Relaxed structures: Fm-3m K2Te(110) on I-42d CuGaS2(101)

2 cells of K2Te(110) on 3 of CuGaS2(101), with [1-12] along [1-3-1]; the film is strained by +2.0% and −2.1% in the plane and +0.0% along its normal. The learned potential PET-MAD placed the film on the substrate, for up to three pairs of terminations. DFT then relaxed up to 6 Å on each side of the interface, with the rest of the substrate held and the rest of the film rigid, and the same atoms of each slab alone.

The interface (30 Cu, 30 Ga, 28 K, 60 S and 14 Te atoms), relaxed in r2SCAN+rVV10:
162
Lattice="7.9583 5.8653 0 -7.9583 5.8653 0 0 0 56" pbc="T T F"
S -1.647 1.563 7.056
S -4.299 7.428 7.056
S 1.006 7.428 7.056
Cu -0.073 0.267 7.61
Cu -2.726 6.132 7.61
Cu 2.58 6.132 7.61
Cu -0.305 2.854 8.262
Cu -2.958 8.719 8.262
Cu 2.348 8.719 8.262
S -6.537 4.95 8.562
S -1.231 4.95 8.562
S 4.074 4.95 8.562
Ga -5.22 6.821 9.013
Ga 0.085 6.821 9.013
Ga 5.391 6.821 9.013
S 1.361 2.685 9.719
S -1.292 8.55 9.719
S 4.013 8.55 9.719
Ga -2.66 4.486 10.308
Ga 2.645 4.486 10.308
Ga -0.008 10.351 10.308
S -3.987 6.245 10.893
S 1.318 6.245 10.893
S 6.624 6.245 10.893
Cu 0.001 2.138 11.47
Cu -2.652 8.004 11.47
Cu 2.654 8.004 11.47
S -1.324 3.899 12.069
S 3.982 3.899 12.069
S 1.329 9.764 12.069
Cu -5.306 5.665 12.661
Cu 0 5.665 12.661
Cu 5.306 5.665 12.661
S 1.326 1.565 13.25
S -1.326 7.43 13.25
S 3.979 7.43 13.25
Ga -2.653 3.332 13.844
Ga 2.653 3.332 13.844
Ga 0 9.197 13.844
S -3.982 5.098 14.435
S 1.324 5.098 14.435
S 6.629 5.098 14.435
Ga 0 0.999 15.027
Ga -2.653 6.865 15.027
Ga 2.653 6.865 15.027
S -1.326 2.767 15.62
S -3.979 8.632 15.62
S 1.326 8.632 15.62
Cu -5.306 4.532 16.21
Cu 0 4.532 16.21
Cu 5.306 4.532 16.21
S -6.629 6.298 16.801
S -1.324 6.298 16.801
S 3.982 6.298 16.801
Cu -2.653 2.199 17.393
Cu 2.653 2.199 17.393
Cu 0 8.065 17.393
S -3.979 3.964 17.982
S 1.326 3.964 17.982
S -1.326 9.83 17.982
Ga -2.653 5.732 18.576
Ga 2.653 5.732 18.576
Ga 0 11.597 18.576
S -1.329 1.633 19.167
S -3.982 7.498 19.167
S 1.324 7.498 19.167
Ga 0 3.399 19.759
Ga -2.653 9.264 19.759
Ga 2.653 9.264 19.759
S -6.632 5.166 20.352
S -1.326 5.166 20.352
S 3.979 5.166 20.352
Cu -5.306 6.931 20.942
Cu 0 6.932 20.942
Cu 5.306 6.931 20.942
S 1.329 2.832 21.533
S -1.324 8.698 21.533
S 3.982 8.698 21.533
Cu -2.653 4.599 22.125
Cu 2.653 4.599 22.125
Cu 0 10.464 22.125
S -3.979 6.364 22.714
S 1.326 6.364 22.714
S 6.632 6.364 22.714
Ga 0 2.266 23.307
Ga -2.653 8.131 23.307
Ga 2.653 8.131 23.307
S -1.329 4.032 23.899
S 3.977 4.032 23.899
S 1.324 9.898 23.899
Ga -5.295 5.791 24.477
Ga 0 5.81 24.5
Ga 5.312 5.786 24.485
S 1.348 1.692 25.064
S -1.334 7.573 25.093
S 3.985 7.561 25.083
Cu -2.653 3.465 25.711
Cu 2.666 3.453 25.697
Cu 0.04 9.302 25.694
S 1.38 5.263 26.245
S 6.627 5.186 26.252
S -3.963 5.263 26.253
Cu 0.073 1.015 26.822
Cu -2.682 7.061 26.889
Cu 2.671 7.054 26.912
S -1.134 2.895 27.302
S 3.865 2.867 27.549
S 1.361 8.824 27.496
Ga 5.307 4.587 28.014
Ga -5.3 4.764 28.049
Ga 0.063 4.781 28.048
Ga -2.954 2.489 28.462
S -1.242 6.54 28.579
S -6.696 6.404 28.689
S 4.009 6.395 28.665
Ga 0.061 8.285 29.331
Ga 2.498 2.338 29.384
S -3.745 4.176 29.625
S -1.53 9.849 29.85
S 1.13 4.083 29.892
K -1.326 5.693 31.439
K 3.74 5.158 31.508
Te 1.321 7.898 31.611
K 0.229 11.489 31.556
Te -4.711 7.613 31.837
K -4.452 4.395 32.538
K 0.481 2.352 34.421
Te 6.316 5.23 34.666
K 0.08 8.02 34.699
Te -1.821 4.99 34.813
K -3.49 8.131 34.851
K 4.409 7.903 35.002
Te 2.195 2.205 37.577
K -3.787 5.136 37.577
K 0.218 5.138 37.576
K 4.171 5.136 37.577
Te 2.195 8.07 37.577
K 0.218 11.003 37.576
K 0.192 2.203 40.453
Te -1.784 5.137 40.453
Te 6.174 5.137 40.453
K -3.761 8.071 40.452
K 0.192 8.069 40.453
K 4.197 8.071 40.452
Te 2.195 2.205 43.329
K -3.787 5.136 43.329
K 0.218 5.138 43.328
K 4.171 5.136 43.329
Te 2.195 8.07 43.329
K 0.218 11.003 43.328
K 0.178 2.206 46.154
Te -1.791 5.142 46.243
Te 6.167 5.142 46.243
K -3.751 8.074 46.159
K 0.178 8.072 46.154
K 4.207 8.074 46.159
Te 2.185 2.213 48.938
Te 2.185 8.078 48.938
K -3.953 5.142 48.973
K 0.358 5.149 48.981
K 4.005 5.142 48.973
K 0.358 11.014 48.981

The strained slab of Fm-3m K2Te(110) alone (28 K and 14 Te atoms), relaxed in r2SCAN+rVV10:
42
Lattice="7.9583 5.8653 0 -7.9583 5.8653 0 0 0 30.24" pbc="T T F"
Te 2.178 2.214 6.643
K -3.956 5.146 6.61
K 4.01 5.139 6.591
K 0.359 5.151 6.597
Te 2.188 8.078 6.639
K 0.353 11.015 6.601
Te -1.791 5.146 9.335
Te 6.167 5.139 9.332
K 0.168 2.21 9.425
K -3.751 8.073 9.417
K 0.173 8.071 9.419
K 4.214 8.073 9.413
Te 2.194 2.205 12.246
K -3.788 5.136 12.245
K 0.217 5.138 12.245
K 4.17 5.136 12.245
Te 2.194 8.07 12.246
K 0.217 11.004 12.245
K 0.191 2.204 15.121
Te -1.785 5.138 15.121
Te 6.173 5.138 15.121
K -3.762 8.071 15.12
K 0.191 8.069 15.121
K 4.196 8.071 15.12
Te 2.194 2.205 17.997
K -3.788 5.136 17.997
K 0.217 5.138 17.996
K 4.17 5.136 17.997
Te 2.194 8.07 17.997
K 0.217 11.004 17.996
K 0.177 2.207 20.822
K -3.752 8.074 20.827
K 0.177 8.072 20.822
K 4.206 8.074 20.827
Te -1.792 5.142 20.911
Te 6.166 5.142 20.911
Te 2.184 2.213 23.607
K -3.954 5.143 23.641
K 0.357 5.149 23.649
K 4.005 5.143 23.641
Te 2.184 8.078 23.607
K 0.357 11.015 23.649

The interface (30 Cu, 30 Ga, 28 K, 60 S and 14 Te atoms), relaxed in r2SCAN+rVV10:
162
Lattice="7.9583 5.8653 0 -7.9583 5.8653 0 0 0 56" pbc="T T F"
S -6.631 5.031 6.877
S -1.326 5.031 6.877
S 3.98 5.031 6.877
S 1.266 2.735 7.864
S -1.387 8.601 7.864
S 3.919 8.601 7.864
Ga -5.686 6.636 8.003
Ga -0.381 6.636 8.003
Ga 4.925 6.636 8.003
Ga -2.661 4.394 8.557
Ga 2.645 4.394 8.557
Ga -0.008 10.259 8.557
S -3.904 6.236 9.286
S 1.401 6.236 9.286
S 6.707 6.236 9.286
Cu 0.099 2.175 9.745
Cu -2.554 8.04 9.745
Cu 2.752 8.04 9.745
S -1.339 3.873 10.387
S 3.967 3.873 10.387
S 1.314 9.738 10.387
Cu -5.339 5.646 10.968
Cu -0.033 5.646 10.968
Cu 5.272 5.646 10.968
S 1.327 1.569 11.58
S -1.326 7.435 11.58
S 3.98 7.435 11.58
Ga -2.653 3.332 12.169
Ga 2.653 3.332 12.169
Ga 0 9.197 12.169
S -3.982 5.098 12.761
S 1.324 5.098 12.761
S 6.629 5.098 12.761
Ga 0 0.999 13.352
Ga -2.653 6.865 13.352
Ga 2.653 6.865 13.352
S -1.326 2.767 13.946
S -3.979 8.632 13.946
S 1.326 8.632 13.946
Cu -5.306 4.532 14.535
Cu 0 4.532 14.535
Cu 5.306 4.532 14.535
S -6.629 6.298 15.127
S -1.324 6.298 15.127
S 3.982 6.298 15.127
Cu -2.653 2.199 15.718
Cu 2.653 2.199 15.718
Cu 0 8.065 15.718
S -3.979 3.964 16.307
S 1.326 3.964 16.307
S -1.326 9.83 16.307
Ga -2.653 5.732 16.901
Ga 2.653 5.732 16.901
Ga 0 11.597 16.901
S -1.329 1.633 17.492
S -3.982 7.498 17.492
S 1.324 7.498 17.492
Ga 0 3.399 18.084
Ga -2.653 9.264 18.084
Ga 2.653 9.264 18.084
S -6.632 5.166 18.678
S -1.326 5.166 18.678
S 3.979 5.166 18.678
Cu -5.306 6.931 19.267
Cu 0 6.932 19.267
Cu 5.306 6.931 19.267
S 1.329 2.832 19.858
S -1.324 8.698 19.858
S 3.982 8.698 19.858
Cu -2.653 4.599 20.45
Cu 2.653 4.599 20.45
Cu 0 10.464 20.45
S -3.979 6.364 21.039
S 1.326 6.364 21.039
S 6.632 6.364 21.039
Ga 0 2.266 21.633
Ga -2.653 8.131 21.633
Ga 2.653 8.131 21.633
S -1.329 4.032 22.224
S 3.977 4.032 22.224
S 1.324 9.898 22.224
Ga -5.306 5.798 22.816
Ga 0 5.798 22.816
Ga 5.306 5.799 22.816
S 1.326 1.701 23.409
S -1.326 7.566 23.409
S 3.979 7.566 23.409
Cu -2.653 3.466 23.999
Cu 2.653 3.466 23.999
Cu 0 9.331 23.999
S -3.977 5.236 24.599
S 1.338 5.232 24.583
S 6.664 5.239 24.563
Cu -0.012 1.161 25.192
Cu -2.658 7.002 25.187
Cu 2.699 6.967 25.216
S 1.369 8.756 25.709
S -1.372 2.902 25.792
S -3.967 8.787 25.76
Ga 0.004 4.623 26.341
Ga 5.361 4.66 26.339
Ga -5.299 4.641 26.378
S -6.607 6.447 26.927
S -1.272 6.441 26.906
S 4.092 6.449 26.951
Ga 0.154 8.15 27.542
Ga 2.685 2.341 27.564
Ga -2.596 2.384 27.679
S 1.286 4.05 28.141
S -1.145 10.034 28.088
S -4.049 4.111 28.237
Cu 2.355 5.986 28.17
Cu -2.951 6.092 28.264
Cu -0.265 0.392 28.425
Cu -2.651 8.877 29.021
S 1.27 7.517 29.327
S -4.198 7.52 29.433
S -1.482 1.853 29.554
Cu 2.426 9.417 29.844
Cu 0.225 3.24 29.993
K 3.645 6.735 31.536
K -0.426 6.846 31.85
Te 1.417 3.88 32.112
K -0.313 0.784 32.156
Te 1.732 9.781 32.228
K -4.581 6.849 32.317
Te 5.542 6.701 34.836
K -0.51 3.836 34.935
K 3.542 3.891 34.863
Te -2.37 6.811 34.889
K -0.405 9.664 34.929
K -4.252 3.776 34.966
K -0.382 0.885 37.756
Te 1.595 3.817 37.757
K -4.387 6.749 37.757
K 3.571 6.749 37.757
K -0.382 6.751 37.756
Te 1.595 9.683 37.757
K -4.361 3.818 40.632
K -0.408 3.816 40.633
K 3.597 3.818 40.632
Te -2.384 6.75 40.633
Te 5.574 6.75 40.633
K -0.408 9.681 40.633
K -0.382 0.885 43.508
Te 1.595 3.817 43.509
K -4.387 6.749 43.508
K 3.571 6.749 43.508
K -0.382 6.751 43.508
Te 1.595 9.683 43.509
K -4.351 3.821 46.339
K -0.422 3.819 46.334
K 3.608 3.821 46.339
K -0.422 9.684 46.334
Te -2.391 6.755 46.423
Te 5.567 6.755 46.423
Te 1.585 3.825 49.118
Te 1.585 9.691 49.118
K -0.242 0.896 49.161
K -4.553 6.755 49.153
K -0.242 6.762 49.161
K 3.406 6.755 49.153
